Relaxed point defects in MgZnO2 (P3m1)

Each is one defect in a periodic cell, named by the atoms that it adds and removes. Nearby atoms may have rearranged, and its site needn't be the most stable one. Unless it was free, the lattice is the bulk crystal's, which may come from another functional.

Fe in place of one Mg atom (FeMg17O36Zn18, atomic moments summing to 3.8 μB), loosely relaxed in r2SCAN:
72
Lattice="9.7839 0 0 4.892 8.4731 0 0 0 10.2552" pbc="T T T"
Mg 6.524 5.648 0.001
Fe 14.655 8.449 0.042
O 3.282 1.889 0.549
O 8.158 4.708 0.55
O 11.42 4.705 0.543
O 9.785 7.53 0.548
O 6.541 1.878 0.55
O 9.819 1.912 0.553
O 4.903 4.7 0.551
O 6.556 7.528 0.587
O 13.014 7.491 0.55
Zn 3.269 1.879 2.532
Zn 6.532 1.878 2.533
Zn 9.797 1.877 2.546
Zn 4.899 4.702 2.534
Zn 8.156 4.705 2.532
Zn 11.417 4.703 2.525
Zn 9.783 7.527 2.531
Zn 6.53 7.525 2.571
Zn 13.053 7.523 2.552
O 1.642 2.823 3.146
O 4.902 2.819 3.143
O 8.165 2.82 3.141
O 3.267 5.641 3.144
O 9.789 5.646 3.144
O 11.42 8.466 3.14
O 3.271 0.001 3.158
O 6.528 5.64 3.159
O 4.894 8.47 3.159
Mg 3.261 0 5.136
Mg 9.783 0.003 5.136
Mg 1.638 2.823 5.125
Mg 4.898 2.823 5.121
Mg 8.157 2.827 5.123
Mg 3.266 5.644 5.123
Mg 6.524 5.649 5.138
Mg 9.784 5.649 5.123
Mg 11.413 8.472 5.121
O 3.269 1.885 5.674
O 6.529 1.882 5.668
O 9.788 1.888 5.672
O 4.896 4.704 5.676
O 8.156 4.709 5.68
O 11.417 4.708 5.664
O 6.521 7.535 5.691
O 9.785 7.532 5.677
O 13.044 7.529 5.667
Zn 11.409 4.706 7.644
Zn 13.021 7.519 7.646
Zn 3.267 1.88 7.654
Zn 6.529 1.879 7.651
Zn 9.781 1.898 7.655
Zn 4.896 4.702 7.656
Zn 8.151 4.711 7.664
Zn 6.507 7.536 7.678
Zn 9.774 7.527 7.66
O 3.254 -0.001 8.275
O 9.752 0.01 8.262
O 1.639 2.826 8.26
O 4.899 2.821 8.271
O 8.151 2.831 8.275
O 3.261 5.641 8.262
O 9.786 5.648 8.273
O 6.521 5.654 8.28
O 11.405 8.471 8.271
Mg 6.515 0.002 10.246
Mg 1.661 2.829 10.235
Mg 3.271 5.617 10.236
Mg 3.27 0.011 10.252
Mg 4.913 2.82 10.251
Mg 8.165 2.824 10.251
Mg 9.788 5.646 10.251

Fe in place of one Mg atom (FeMg17O36Zn18, charge +2, atomic moments summing to 3.8 μB), loosely relaxed in r2SCAN:
72
Lattice="9.7839 0 0 4.892 8.4731 0 0 0 10.2552" pbc="T T T"
Mg 3.284 0.01 -0.001
Mg 6.512 0.015 -0.001
Mg 1.66 2.831 -0.001
Mg 8.137 2.827 -0.001
Mg 3.272 5.622 0
Mg 6.527 5.628 -0.001
O 9.791 1.825 0.544
O 6.473 7.562 0.544
O 13.104 7.56 0.542
O 3.267 1.878 0.561
O 6.525 1.884 0.562
O 4.902 4.707 0.561
O 8.164 4.706 0.557
O 11.414 4.71 0.558
O 9.793 7.526 0.559
Zn 3.268 1.882 2.538
Zn 6.515 1.882 2.539
Zn 4.892 4.698 2.537
Zn 8.162 4.704 2.537
Zn 11.408 4.705 2.538
Zn 9.787 7.523 2.539
Zn 9.784 1.873 2.58
Zn 6.522 7.525 2.579
Zn 13.051 7.526 2.577
O 1.626 2.818 3.131
O 4.893 2.824 3.149
O 8.16 2.818 3.132
O 6.528 5.648 3.131
O 3.261 5.65 3.131
O 4.895 8.467 3.147
O 8.151 8.467 3.13
O 11.425 8.467 3.132
O 9.786 5.647 3.151
Mg 0.007 -0.001 5.136
Mg 3.27 0.004 5.127
Mg 6.523 0.003 5.129
Mg 1.639 2.826 5.128
Mg 4.896 2.825 5.139
Mg 8.154 2.826 5.13
Mg 3.266 5.644 5.128
Mg 6.526 5.642 5.129
Mg 9.789 5.649 5.142
O 3.264 1.883 5.675
O 6.53 1.883 5.675
O 9.789 1.88 5.675
O 4.897 4.71 5.676
O 8.156 4.706 5.678
O 11.423 4.706 5.677
O 6.528 7.532 5.674
O 9.789 7.536 5.677
O 13.055 7.534 5.671
Zn 3.262 1.879 7.646
Zn 6.521 1.878 7.647
Zn 9.785 1.92 7.633
Zn 4.891 4.702 7.647
Zn 11.419 4.703 7.65
Zn 6.558 7.51 7.632
Zn 13.011 7.51 7.629
Zn 8.152 4.703 7.65
Zn 9.785 7.53 7.65
O 1.63 2.819 8.277
O 4.894 2.822 8.266
O 8.157 2.818 8.276
O 9.786 5.644 8.259
O 3.266 5.652 8.277
O 6.522 5.65 8.276
O 4.893 8.472 8.323
O 8.152 8.47 8.277
O 11.421 8.471 8.278
Fe 0.002 0.003 10.234
Mg 9.787 5.648 10.243
Mg 4.893 2.824 10.254

Fe in place of one Mg atom (FeMg17O36Zn18, charge +4, atomic moments summing to 3.8 μB), loosely relaxed in r2SCAN:
72
Lattice="9.7839 0 0 4.892 8.4731 0 0 0 10.2552" pbc="T T T"
Mg 3.28 0.015 0.011
Mg 6.517 0.009 0.008
Mg 1.651 2.825 0.017
Mg 4.903 2.831 0.015
Mg 8.146 2.824 0.018
Mg 3.263 5.634 0.013
Mg 6.525 5.633 0.016
Mg 9.79 5.651 0.005
O 6.475 7.568 0.543
O 13.109 7.566 0.542
O 9.792 1.815 0.551
O 3.273 1.885 0.564
O 6.529 1.878 0.566
O 4.895 4.715 0.565
O 8.164 4.707 0.559
O 11.415 4.705 0.564
O 9.79 7.531 0.562
Zn 3.267 1.88 2.527
Zn 6.511 1.879 2.528
Zn 4.884 4.697 2.525
Zn 8.16 4.703 2.522
Zn 11.4 4.701 2.53
Zn 9.78 7.523 2.527
Zn 9.783 1.873 2.575
Zn 6.518 7.528 2.575
Zn 13.047 7.53 2.573
O 1.627 2.819 3.126
O 4.892 2.826 3.142
O 8.159 2.821 3.124
O 9.78 5.647 3.144
O 6.525 5.652 3.119
O 13.042 5.653 3.12
O 4.894 8.47 3.143
O 8.148 8.469 3.125
O 11.419 8.47 3.126
Mg 3.272 0.005 5.134
Mg 6.523 0.003 5.136
Mg 1.641 2.829 5.132
Mg 4.897 2.826 5.144
Mg 8.152 2.826 5.135
Mg 3.265 5.646 5.133
Mg 6.526 5.644 5.134
Mg 9.786 5.647 5.148
Mg 4.895 8.47 5.145
O 3.265 1.883 5.681
O 6.53 1.882 5.681
O 9.791 1.877 5.686
O 4.896 4.712 5.679
O 8.153 4.704 5.683
O 11.423 4.707 5.679
O 6.526 7.536 5.684
O 9.789 7.534 5.68
O 13.054 7.534 5.689
Zn 3.262 1.876 7.635
Zn 6.522 1.875 7.636
Zn 9.79 1.921 7.627
Zn 4.89 4.704 7.636
Zn 8.151 4.698 7.64
Zn 11.425 4.695 7.637
Zn 6.571 7.509 7.627
Zn 9.79 7.527 7.638
Zn 13.011 7.503 7.634
O 9.786 5.64 8.25
O 1.633 2.819 8.273
O 4.898 2.825 8.259
O 8.159 2.817 8.27
O 3.265 5.643 8.272
O 6.526 5.648 8.27
O 4.892 8.466 8.336
O 8.162 8.472 8.271
O 11.419 8.472 8.267
Fe 4.9 8.469 10.229

Fe in place of one Mg atom (FeMg17O36Zn18, charge -2, atomic moments summing to 3.8 μB), relaxed in r2SCAN:
72
Lattice="9.7839 0 0 4.892 8.4731 0 0 0 10.2552" pbc="T T T"
Fe 0.088 0.06 0.097
O 3.251 1.874 0.544
O 6.519 1.881 0.541
O 4.891 4.692 0.541
O 8.154 4.708 0.537
O 11.425 4.714 0.536
O 9.795 7.532 0.538
O 9.769 1.959 0.561
O 6.574 7.476 0.571
O 13.031 7.513 0.556
Zn 3.257 1.875 2.537
Zn 6.525 1.875 2.533
Zn 4.892 4.702 2.533
Zn 8.154 4.704 2.527
Zn 11.424 4.705 2.525
Zn 9.793 7.53 2.526
Zn 13.052 7.524 2.538
Zn 9.781 1.884 2.567
Zn 6.528 7.518 2.571
O 4.892 2.817 3.14
O 9.789 5.644 3.136
O 1.634 2.826 3.152
O 8.149 2.826 3.155
O 3.267 5.641 3.157
O 6.525 5.634 3.16
O 4.899 8.472 3.165
O 8.163 8.467 3.154
O 11.42 8.469 3.154
Mg 1.631 2.824 5.126
Mg 4.892 2.821 5.112
Mg 8.152 2.824 5.127
Mg 6.522 5.646 5.132
Mg 9.787 5.648 5.109
Mg 3.263 5.651 5.129
Mg 4.892 8.471 5.139
Mg 8.155 8.469 5.128
Mg 11.419 8.468 5.127
O 3.263 1.881 5.666
O 6.521 1.881 5.664
O 9.784 1.884 5.673
O 4.892 4.7 5.667
O 8.159 4.708 5.663
O 11.414 4.708 5.664
O 6.526 7.528 5.678
O 9.786 7.527 5.669
O 13.047 7.53 5.685
Zn 3.261 1.878 7.656
Zn 6.518 1.878 7.653
Zn 9.786 1.881 7.668
Zn 4.891 4.698 7.655
Zn 8.159 4.708 7.651
Zn 11.414 4.709 7.655
Zn 6.52 7.532 7.677
Zn 9.788 7.526 7.66
Zn 13.054 7.532 7.688
O 0.003 0.004 8.269
O 6.522 -0.001 8.272
O 1.636 2.827 8.271
O 4.891 2.819 8.278
O 8.149 2.826 8.263
O 3.264 5.64 8.269
O 6.524 5.641 8.265
O 9.786 5.646 8.277
O 8.159 8.47 8.275
Mg 6.536 0 10.243
Mg 1.642 2.839 10.24
Mg 8.128 2.837 10.231
Mg 6.518 5.62 10.234
Mg 3.274 5.65 10.24
Mg 8.167 8.469 10.245
Mg 4.884 2.811 10.251
Mg 9.788 5.648 10.251

Fe in place of one Mg atom (FeMg17O36Zn18, charge +3, atomic moments summing to 2.9 μB), relaxed in r2SCAN:
72
Lattice="9.7839 0 0 4.892 8.4731 0 0 0 10.2552" pbc="T T T"
Mg 3.28 0.005 0.004
Mg 6.51 0.004 0.004
Mg 1.652 2.822 0.006
Mg 4.894 2.816 0.006
Mg 8.138 2.821 0.006
Mg 3.266 5.621 0.005
Mg 6.521 5.62 0.005
O 9.787 1.804 0.542
O 6.467 7.557 0.541
O 13.11 7.559 0.543
O 3.263 1.874 0.556
O 6.528 1.874 0.558
O 4.894 4.702 0.555
O 8.161 4.701 0.55
O 11.412 4.702 0.553
O 9.788 7.518 0.552
Zn 3.266 1.874 2.526
Zn 6.508 1.873 2.527
Zn 4.885 4.687 2.524
Zn 8.16 4.696 2.522
Zn 11.399 4.696 2.526
Zn 9.778 7.513 2.523
Zn 9.781 1.864 2.576
Zn 6.516 7.517 2.576
Zn 13.043 7.518 2.577
O 1.626 2.811 3.123
O 4.891 2.816 3.145
O 8.157 2.812 3.123
O 3.258 5.64 3.122
O 6.524 5.638 3.121
O 9.781 5.639 3.144
O 4.891 8.46 3.138
O 8.148 8.46 3.122
O 11.416 8.46 3.123
Mg 1.637 2.819 5.127
Mg 4.894 2.817 5.142
Mg 8.153 2.817 5.128
Mg 3.263 5.637 5.128
Mg 6.525 5.636 5.128
Mg 9.786 5.642 5.144
Mg 4.896 8.464 5.136
Mg 8.161 8.467 5.127
Mg 11.414 8.467 5.129
O 3.261 1.874 5.675
O 6.529 1.874 5.674
O 9.789 1.871 5.675
O 4.895 4.704 5.675
O 8.153 4.697 5.676
O 11.421 4.698 5.674
O 6.524 7.526 5.674
O 9.788 7.528 5.674
O 13.053 7.527 5.673
Zn 3.256 1.87 7.638
Zn 6.514 1.869 7.638
Zn 9.785 1.911 7.626
Zn 4.883 4.694 7.64
Zn 8.143 4.692 7.64
Zn 11.416 4.695 7.639
Zn 6.557 7.504 7.626
Zn 9.783 7.523 7.64
Zn 13.012 7.504 7.627
O 9.78 5.635 8.25
O 1.629 2.814 8.274
O 4.891 2.816 8.262
O 8.153 2.809 8.271
O 3.261 5.643 8.274
O 6.517 5.642 8.271
O 4.895 8.465 8.326
O 8.152 8.463 8.273
O 11.418 8.464 8.273
Mg 9.786 5.64 10.246
Fe 4.895 8.463 10.235

Li in place of one Mg atom (LiMg35O72Zn36, charge -1), relaxed in r2SCAN:
144
Lattice="9.7839 -5.6487 -5.1276 0 11.2975 -5.1276 9.7839 5.6487 5.1276" pbc="T T T"
Zn 8.189 4.728 -7.78
Zn 11.377 4.729 -7.78
Zn 9.784 7.489 -7.78
Zn 9.783 1.897 -7.728
Zn 6.534 7.524 -7.728
Zn 13.033 7.525 -7.728
O 9.784 0.006 -7.108
O 8.158 2.835 -7.1
O 11.409 2.836 -7.101
O 6.534 5.648 -7.1
O 9.784 5.648 -7.052
O 13.033 5.648 -7.1
O 4.897 8.47 -7.108
O 8.16 8.463 -7.1
O 11.408 8.463 -7.1
O 14.671 8.47 -7.108
Mg 6.528 -0.002 -5.13
Mg 9.784 -0.007 -5.129
Mg 4.894 2.825 -5.13
Mg 8.155 2.829 -5.129
Mg 11.413 2.83 -5.129
Mg 6.528 5.648 -5.129
Mg 9.784 5.649 -5.099
Mg 13.04 5.647 -5.129
Mg 3.263 5.655 -5.129
Mg 4.886 8.477 -5.129
Mg 8.157 8.469 -5.129
Mg 11.411 8.469 -5.129
Mg 14.682 8.477 -5.129
O 9.785 -3.739 -4.581
O 8.152 -0.947 -4.584
O 11.417 -0.947 -4.584
O 6.523 1.883 -4.578
O 9.784 1.883 -4.574
O 13.045 1.884 -4.578
O 4.893 4.708 -4.578
O 14.675 4.708 -4.578
O 3.256 7.534 -4.584
O 6.522 7.532 -4.575
O 13.045 7.532 -4.575
O 16.313 7.533 -4.584
O 1.653 10.344 -4.582
O 17.913 10.342 -4.581
O 4.888 10.361 -4.584
O 8.153 10.355 -4.578
O 11.415 10.355 -4.578
O 14.68 10.361 -4.584
O 8.15 4.706 -4.549
O 11.417 4.706 -4.55
O 9.784 7.535 -4.55
Zn 8.159 -0.964 -2.603
Zn 11.409 -0.964 -2.603
Zn 4.896 -0.945 -2.594
Zn 14.672 -0.945 -2.594
Zn 3.262 1.883 -2.591
Zn 6.528 1.879 -2.594
Zn 9.784 1.877 -2.592
Zn 13.039 1.879 -2.594
Zn 16.306 1.883 -2.591
Zn 1.63 4.712 -2.594
Zn 4.892 4.714 -2.594
Zn 8.155 4.708 -2.567
Zn 11.413 4.708 -2.567
Zn 14.676 4.714 -2.594
Zn 17.938 4.712 -2.594
Zn 3.245 7.548 -2.603
Zn 6.518 7.534 -2.592
Zn 9.784 7.529 -2.567
Zn 13.05 7.534 -2.592
Zn 16.323 7.547 -2.603
Zn 4.87 10.362 -2.603
Zn 8.147 10.353 -2.594
Zn 11.42 10.353 -2.594
Zn 14.697 10.362 -2.603
Zn 6.518 13.178 -2.594
Zn 9.784 13.18 -2.591
Zn 13.05 13.178 -2.594
O 3.275 0.004 -1.99
O 6.532 -0.004 -1.982
O 9.784 -0.006 -1.981
O 13.036 -0.003 -1.981
O 16.293 0.003 -1.99
O 1.641 2.835 -1.99
O 4.9 2.829 -1.982
O 8.156 2.82 -1.968
O 11.412 2.82 -1.968
O 14.668 2.829 -1.982
O 17.927 2.835 -1.99
O 3.263 5.659 -1.982
O 6.52 5.653 -1.968
O 13.047 5.653 -1.969
O 16.305 5.658 -1.982
O 4.887 8.476 -1.981
O 8.148 8.473 -1.968
O 11.42 8.473 -1.969
O 14.681 8.476 -1.981
O 6.515 11.291 -1.981
O 9.784 11.288 -1.983
O 13.053 11.291 -1.981
O 8.149 14.108 -1.99
O 11.419 14.108 -1.99
O 9.784 5.648 -1.945
Mg 3.231 0.002 -0.004
Mg 6.519 -0.003 -0.002
Mg 9.784 -0.001 -0.002
Mg 13.05 -0.003 -0.002
Mg 16.337 0.001 -0.004
Mg 1.617 2.797 -0.004
Mg 4.892 2.825 -0.001
Mg 8.152 2.828 0.015
Mg 11.417 2.827 0.015
Mg 14.676 2.825 -0.001
Mg 17.952 2.797 -0.004
Mg 3.256 5.647 -0.002
Mg 6.525 5.646 0.015
Mg 13.044 5.646 0.015
Mg 4.891 8.474 -0.002
Mg 8.157 8.473 0.015
Mg 11.412 8.473 0.015
Mg 6.522 11.303 -0.002
Mg 9.784 11.297 -0.001
Mg 8.17 14.148 -0.004
Mg 11.398 14.148 -0.004
Mg 9.784 5.649 0.052
O 3.271 1.889 0.548
O 6.522 1.879 0.548
O 9.784 1.88 0.549
O 13.047 1.879 0.548
O 16.298 1.888 0.547
O 4.888 4.709 0.547
O 14.68 4.709 0.547
O 6.52 7.534 0.549
O 13.048 7.534 0.548
O 8.15 10.359 0.548
O 11.418 10.359 0.548
O 9.784 13.17 0.547
O 8.146 4.703 0.562
O 11.423 4.703 0.562
O 9.784 7.541 0.562
Zn 8.173 4.719 2.576
Zn 11.395 4.719 2.577
Zn 9.784 7.509 2.576
O 9.784 5.649 3.105
Li 9.786 5.649 5.108

Ag in place of one Mg atom (AgMg17O36Zn18, charge -1), loosely relaxed in r2SCAN:
72
Lattice="9.7839 0 0 4.892 8.4731 0 0 0 10.2552" pbc="T T T"
Mg 3.268 0.002 0.018
Mg 6.528 0.002 0.019
Mg 1.641 2.827 0.017
Mg 8.149 2.827 0.016
Mg 3.269 5.645 0.018
Mg 6.524 5.641 0.016
Mg 9.788 5.649 0.015
O 3.278 1.89 0.548
O 6.514 1.89 0.548
O 4.897 4.691 0.548
O 8.155 4.707 0.539
O 11.423 4.708 0.538
O 9.791 7.537 0.537
O 9.786 2.109 0.673
O 6.712 7.421 0.667
O 12.877 7.429 0.663
Zn 3.263 1.88 2.53
Zn 6.524 1.88 2.531
Zn 4.894 4.704 2.53
Zn 8.153 4.702 2.51
Zn 11.418 4.703 2.51
Zn 9.785 7.529 2.509
Zn 9.785 1.838 2.583
Zn 6.489 7.546 2.58
Zn 13.084 7.548 2.578
O 9.787 5.646 3.149
O 3.285 0.011 3.154
O 6.506 0.01 3.153
O 1.656 2.833 3.156
O 4.894 2.822 3.159
O 8.132 2.833 3.158
O 3.266 5.621 3.154
O 6.523 5.62 3.157
O 4.895 8.47 3.293
Mg 3.283 0.004 5.112
Mg 6.508 0.003 5.111
Mg 1.647 2.836 5.115
Mg 4.896 2.822 5.131
Mg 8.145 2.835 5.116
Mg 3.26 5.628 5.112
Mg 6.532 5.629 5.114
Mg 9.787 5.648 5.129
Mg 4.895 8.469 5.341
O 9.789 1.959 5.63
O 6.597 7.491 5.628
O 12.979 7.49 5.627
O 3.27 1.884 5.695
O 6.524 1.884 5.694
O 4.896 4.702 5.693
O 8.16 4.707 5.701
O 11.417 4.707 5.701
O 9.789 7.53 5.7
Zn 9.786 1.934 7.624
Zn 6.582 7.493 7.62
Zn 12.986 7.49 7.619
O 4.891 8.459 7.65
Zn 3.255 1.877 7.675
Zn 6.531 1.876 7.674
Zn 4.893 4.709 7.673
Zn 8.157 4.704 7.681
Zn 11.413 4.704 7.681
Zn 9.786 7.531 7.68
O 1.632 2.822 8.287
O 4.894 2.82 8.272
O 8.155 2.822 8.285
O 3.263 5.639 8.288
O 6.525 5.641 8.285
O 9.786 5.649 8.285
O 8.157 8.472 8.287
O 11.415 8.472 8.288
Ag 0.019 0.024 9.99
Mg 4.895 2.823 10.25

Ag in place of one Mg atom (AgMg17O36Zn18, charge +1, atomic moments summing to 1.8 μB), relaxed in r2SCAN:
72
Lattice="9.7839 0 0 4.892 8.4731 0 0 0 10.2552" pbc="T T T"
Ag 0.07 0.032 0.015
Mg 4.868 2.81 0.007
Mg 9.783 5.645 0.009
O 3.236 1.867 0.554
O 6.51 1.892 0.556
O 9.748 2.086 0.616
O 4.894 4.691 0.554
O 8.159 4.708 0.559
O 11.426 4.729 0.563
O 6.685 7.394 0.615
O 9.812 7.528 0.563
O 12.948 7.476 0.618
Zn 3.253 1.877 2.536
Zn 6.516 1.887 2.538
Zn 4.894 4.697 2.535
Zn 8.155 4.705 2.531
Zn 11.415 4.712 2.535
Zn 9.793 7.524 2.536
Zn 9.775 1.918 2.575
Zn 6.548 7.505 2.579
Zn 13.047 7.532 2.584
O 0.014 0.006 3.126
O 6.528 0.003 3.149
O 4.88 2.817 3.141
O 9.787 5.647 3.146
O 3.268 5.651 3.144
O 8.162 8.47 3.148
O 1.633 2.829 3.151
O 8.136 2.827 3.163
O 6.519 5.631 3.159
Mg 0.014 0.001 5.118
Mg 3.277 -0.001 5.131
Mg 6.519 0.006 5.13
Mg 1.64 2.833 5.133
Mg 4.888 2.82 5.123
Mg 8.142 2.83 5.135
Mg 3.264 5.639 5.126
Mg 6.528 5.631 5.133
Mg 9.789 5.648 5.126
O 3.26 1.879 5.676
O 6.519 1.883 5.676
O 9.787 1.883 5.659
O 4.892 4.702 5.67
O 8.164 4.708 5.683
O 11.42 4.711 5.685
O 6.531 7.527 5.662
O 9.793 7.53 5.682
O 13.056 7.535 5.654
Zn 6.503 1.881 7.647
Zn 9.781 1.938 7.622
Zn 4.885 4.688 7.641
Zn 6.587 7.481 7.626
Zn 13.006 7.504 7.617
Zn 3.258 1.876 7.652
Zn 8.168 4.701 7.655
Zn 11.413 4.71 7.662
Zn 9.795 7.519 7.659
O 4.911 8.468 8.13
O 4.882 2.817 8.283
O 8.147 2.81 8.26
O 11.41 2.819 8.274
O 6.519 5.63 8.26
O 9.787 5.645 8.284
O 3.27 5.657 8.27
O 8.157 8.465 8.274
O 11.432 8.471 8.271
Mg 6.499 0.031 10.24
Mg 8.1 2.861 10.233
Mg 11.433 2.864 10.248
Mg 3.276 5.611 10.24
Mg 6.531 5.577 10.231
Mg 8.202 8.468 10.246

Ag in place of one Mg atom (AgMg17O36Zn18, atomic moments summing to 0.9 μB), loosely relaxed in r2SCAN:
72
Lattice="9.7839 0 0 4.892 8.4731 0 0 0 10.2552" pbc="T T T"
Mg 4.854 2.798 0.002
Mg 9.785 5.645 0.015
Mg 3.273 5.657 0.005
Mg 11.433 8.472 0.004
Ag 0.212 0.119 0.075
O 3.224 1.858 0.544
O 6.493 1.881 0.546
O 4.879 4.675 0.546
O 8.15 4.703 0.539
O 11.43 4.724 0.547
O 9.81 7.531 0.548
O 9.722 2.148 0.617
O 6.721 7.34 0.615
O 12.957 7.476 0.635
Zn 3.235 1.866 2.53
Zn 6.503 1.87 2.531
Zn 4.871 4.695 2.53
Zn 8.138 4.696 2.512
Zn 11.418 4.714 2.52
Zn 9.797 7.525 2.521
Zn 9.756 1.898 2.579
Zn 6.523 7.496 2.58
Zn 13.036 7.523 2.568
O 4.866 2.808 3.134
O 11.408 2.83 3.144
O 9.775 5.639 3.133
O 8.159 8.459 3.142
O 0.011 0.003 3.158
O 6.513 0.003 3.176
O 8.115 2.825 3.162
O 3.259 5.634 3.176
O 6.506 5.612 3.16
Mg 0.019 0.006 5.15
Mg 1.64 2.84 5.118
Mg 4.888 2.819 5.11
Mg 8.142 2.827 5.128
Mg 6.524 5.632 5.127
Mg 9.791 5.649 5.112
Mg 3.268 5.652 5.143
Mg 8.175 8.467 5.117
Mg 11.426 8.472 5.143
O 9.789 1.905 5.65
O 6.548 7.52 5.649
O 3.26 1.878 5.668
O 6.515 1.885 5.68
O 4.893 4.695 5.678
O 8.165 4.709 5.668
O 11.419 4.717 5.689
O 9.799 7.527 5.688
O 13.062 7.536 5.696
Zn 3.247 1.871 7.644
Zn 9.786 1.936 7.627
Zn 4.875 4.688 7.65
Zn 8.166 4.707 7.638
Zn 6.578 7.498 7.626
Zn 6.5 1.872 7.653
Zn 11.414 4.728 7.669
Zn 9.808 7.515 7.669
Zn 13.066 7.535 7.688
O 0.061 0.027 8.101
O 8.137 2.821 8.245
O 6.518 5.628 8.243
O 4.875 2.812 8.278
O 11.418 2.837 8.267
O 9.779 5.642 8.288
O 3.271 5.657 8.279
O 8.172 8.464 8.267
O 11.434 8.47 8.278
Mg 8.076 2.855 10.215
Mg 11.422 2.864 10.241
Mg 6.513 5.559 10.213
Mg 8.195 8.454 10.241

Cu in place of one Zn atom (CuMg18O36Zn17, charge -1), relaxed in r2SCAN:
72
Lattice="9.7839 0 0 4.892 8.4731 0 0 0 10.2552" pbc="T T T"
Mg 0.009 0.013 0.014
Mg 1.629 2.822 0.042
Mg 4.894 2.833 0.003
Mg 8.165 2.828 0.012
Mg 3.268 5.647 0.004
Mg 6.526 5.652 0.001
O 9.785 1.887 0.434
O 3.279 1.885 0.546
O 6.52 1.89 0.529
O 8.163 4.725 0.53
O 11.424 4.72 0.546
O 6.541 7.533 0.53
O 9.796 7.54 0.528
O 13.051 7.527 0.529
O 4.9 4.714 0.551
Cu 9.532 1.75 2.517
Zn 3.224 1.887 2.54
Zn 6.549 1.884 2.519
Zn 4.893 4.708 2.546
Zn 8.166 4.72 2.517
Zn 11.402 4.663 2.54
Zn 6.537 7.541 2.518
Zn 9.798 7.536 2.513
Zn 13.061 7.55 2.519
O 1.656 2.833 3.145
O 4.893 2.814 3.127
O 6.529 5.655 3.135
O 9.792 5.668 3.141
O 13.037 5.652 3.129
O 8.177 8.465 3.142
O 11.415 8.472 3.145
O 8.057 2.918 3.196
O 4.921 8.35 3.191
Mg 0.014 0.013 5.13
Mg 3.27 0.005 5.117
Mg 6.536 0.007 5.12
Mg 4.899 2.824 5.101
Mg 8.171 2.831 5.135
Mg 11.398 2.814 5.09
Mg 3.266 5.654 5.102
Mg 6.534 5.656 5.108
Mg 9.793 5.651 5.117
O 3.267 1.888 5.675
O 6.527 1.886 5.687
O 9.789 1.885 5.738
O 4.901 4.711 5.664
O 8.164 4.726 5.694
O 11.423 4.708 5.675
O 6.543 7.534 5.693
O 9.796 7.537 5.674
O 13.05 7.534 5.685
Zn 4.897 4.709 7.647
Zn 3.259 1.895 7.655
Zn 6.525 1.89 7.667
Zn 9.794 1.887 7.721
Zn 8.158 4.715 7.671
Zn 11.425 4.699 7.655
Zn 6.531 7.534 7.669
Zn 9.792 7.534 7.655
Zn 13.054 7.528 7.665
O 3.276 0.008 8.27
O 6.53 0.002 8.27
O 1.654 2.838 8.297
O 4.894 2.833 8.275
O 8.142 2.84 8.276
O 3.27 5.646 8.275
O 6.523 5.649 8.277
O 9.798 5.656 8.271
O 4.9 8.455 8.278
Mg 3.27 0.012 10.25
Mg 6.539 0.009 10.25
Mg 9.799 5.652 10.252

Cu in place of one Zn atom (CuMg18O36Zn17, charge +1, atomic moments summing to 1.9 μB), relaxed in r2SCAN:
72
Lattice="9.7839 0 0 4.892 8.4731 0 0 0 10.2552" pbc="T T T"
Mg 1.643 2.829 0.009
Mg 8.146 2.835 0.015
Mg 4.901 8.45 0.013
O 4.896 4.707 0.547
O 6.539 7.529 0.546
O 3.261 1.881 0.56
O 6.529 1.884 0.559
O 8.165 4.714 0.552
O 11.414 4.706 0.558
O 9.795 7.54 0.559
O 13.047 7.529 0.551
O 9.787 1.873 0.672
Zn 3.268 1.871 2.527
Zn 6.505 1.883 2.526
Zn 4.898 4.709 2.521
Zn 11.407 4.731 2.525
Zn 8.156 4.757 2.521
Zn 6.565 7.504 2.512
Zn 9.789 7.548 2.534
Zn 13.02 7.508 2.514
Cu 9.74 1.852 2.596
O 0.025 0.003 3.087
O 6.543 0.015 3.149
O 4.884 2.825 3.146
O 11.353 2.798 3.096
O 8.178 2.852 3.106
O 3.26 5.64 3.147
O 3.26 0.008 3.154
O 6.52 5.647 3.157
O 9.79 5.661 3.153
Mg 3.271 0.004 5.141
Mg 6.531 0.007 5.138
Mg 4.894 2.829 5.139
Mg 8.151 2.846 5.13
Mg 11.413 2.828 5.129
Mg 3.265 5.648 5.14
Mg 6.526 5.65 5.145
Mg 9.79 5.662 5.141
Mg 4.905 8.461 5.12
O 9.78 1.88 5.629
O 3.254 1.895 5.663
O 6.536 1.896 5.664
O 4.895 4.71 5.672
O 8.164 4.714 5.68
O 11.417 4.701 5.667
O 6.529 7.538 5.671
O 9.795 7.543 5.676
O 13.061 7.538 5.658
Zn 9.78 1.874 7.627
Zn 13.054 7.532 7.649
Zn 3.255 1.885 7.654
Zn 6.529 1.888 7.654
Zn 4.892 4.705 7.654
Zn 8.159 4.704 7.668
Zn 11.412 4.701 7.659
Zn 6.523 7.534 7.659
Zn 9.79 7.536 7.658
O 3.263 0.004 8.264
O 6.535 0.006 8.261
O 9.787 0.013 8.292
O 4.892 2.82 8.265
O 8.172 2.816 8.292
O 11.396 2.814 8.285
O 6.525 5.648 8.263
O 13.043 5.649 8.261
O 9.789 5.652 8.27
Mg 6.527 0.001 10.238
Mg 4.893 2.823 10.244
Mg 3.263 5.643 10.239
Mg 6.528 5.645 10.239
Mg 9.791 5.661 10.245
Mg 8.167 8.472 10.24
